Relaxed structures: GaAs0.5Sb0.5/In0.25Al0.75As on In0.21Ga0.79As(001)

Each layer is strained to the substrate's lattice, and an alloy is one quasirandom cell.

Bulk In0.25Al0.75As, strained in its (001) plane (12 Al, 16 As and 4 In atoms), relaxed in r2SCAN+rVV10:
32
Lattice="8.1204 0 0 0 8.1204 0 0 0 11.5799" pbc="T T T"
Al 4.107 4.077 0.699
Al 8.071 4.08 0.697
Al 4.114 8.102 0.7
In 8.065 8.099 0.698
As 2.027 4.061 1.993
As 2.127 0 2.081
As 6.089 4.073 2.194
As 5.99 8.113 2.283
Al 6.075 2.049 3.65
In 2.042 2.053 3.647
In 2.044 6.068 3.647
Al 6.077 6.075 3.643
As 8.012 6.09 5.132
As 4.156 2.039 5.176
As 8.023 2.031 5.154
As 4.17 6.08 5.154
Al 4.101 4.073 6.538
Al 8.073 4.074 6.536
Al 4.104 8.106 6.543
Al 8.076 8.107 6.539
As 2.037 4.157 7.852
As 2.031 8.025 7.876
As 6.09 0 8.006
As 6.076 4.06 7.983
In 2.054 2.043 9.384
Al 6.073 2.044 9.388
Al 2.05 6.076 9.377
Al 6.077 6.076 9.387
As 8.114 5.991 10.742
As 8.015 2.128 10.831
As 4.076 6.09 10.83
As 4.174 2.028 10.919

A superlattice of the two layers (17 Al, 38 As, 24 Ga, 7 In and 10 Sb atoms), relaxed in r2SCAN:
96
Lattice="8.1204 0 0 0 8.1204 0 0 0 35.3673" pbc="T T T"
Ga 8.082 0.026 0.84
Ga 8.014 4.03 0.78
Ga 4.094 0.005 0.884
Ga 4.179 4.06 0.863
As 2.01 0.027 2.243
As 6.108 0.012 2.306
Sb 2.01 4.05 2.298
As 6.125 4.04 2.325
Ga 6.103 2.017 3.742
Ga 6.162 6.093 3.678
Ga 1.94 6.216 3.738
Ga 2.026 1.924 3.808
As 4.088 1.977 5.183
As 8.101 1.995 5.186
Sb 4.073 6.117 5.234
As 8.09 6.133 5.18
Ga 8.119 4.064 6.533
Ga 8.04 0.006 6.643
Ga 4.051 3.925 6.647
Ga 4.164 0.109 6.762
Sb 2.003 0.034 8.22
As 6.141 0.052 8.187
Sb 1.988 4.009 8.21
Sb 6.122 4.034 8.198
Ga 6.1 6.218 9.637
Ga 6.191 1.929 9.757
Ga 2.039 6.081 9.758
Ga 1.903 2.02 9.882
Sb 4.085 1.985 11.308
As 8.069 1.978 11.329
Sb 4.108 6.148 11.307
Sb 8.09 6.118 11.308
Ga 8.019 3.949 12.761
Ga 4.193 4.064 12.83
Ga 0.001 0.088 12.894
Ga 4.049 0.011 13.001
As 6.121 0.031 14.341
Sb 2.03 4.037 14.27
As 6.121 4.021 14.297
As 1.992 0.044 14.379
Ga 6.175 6.073 15.663
Ga 6.082 2.04 15.779
Ga 1.933 6.157 15.778
Ga 2.053 1.988 15.885
As 8.088 2.114 17.193
As 8.073 6.005 17.191
Sb 4.098 6.103 17.239
As 4.107 2.017 17.281
In 8.049 0.004 18.71
Al 8.076 4.052 18.683
Al 4.127 0.092 18.794
Al 4.098 3.967 18.766
As 2.005 4.041 20.035
As 2.105 0.018 20.125
As 6.108 4.036 20.223
As 6.012 0.026 20.351
In 2.016 2.052 21.717
Al 6.094 2.056 21.735
In 2.044 6.068 21.675
Al 6.077 6.067 21.665
As 4.149 2.043 23.23
As 8.022 2.034 23.248
As 4.172 6.077 23.188
As 8.01 6.087 23.169
Al 4.099 4.077 24.593
Al 8.072 4.086 24.604
Al 4.103 8.102 24.592
Al 8.074 8.095 24.602
As 2.038 4.161 25.915
As 2.032 8.021 25.936
As 6.072 4.064 26.047
As 6.085 8.117 26.066
In 2.051 2.044 27.449
Al 2.049 6.075 27.442
Al 6.072 2.044 27.452
Al 6.074 6.077 27.453
As 8.113 5.992 28.81
As 8.011 2.128 28.905
As 4.072 6.088 28.892
As 4.173 2.03 28.989
Al 4.106 4.083 30.35
Al 4.105 8.095 30.343
Al 8.066 4.084 30.353
In 8.073 8.096 30.356
As 2.028 4.07 31.646
As 2.134 8.111 31.748
As 6.082 4.086 31.859
As 5.98 8.099 31.922
Al 6.06 2.033 33.275
In 2.065 2.061 33.3
In 2.048 6.06 33.328
Al 6.071 6.091 33.325
As 8.012 2.014 34.748
As 4.176 2.039 34.837
As 8.015 6.102 34.81
As 4.167 6.087 34.854
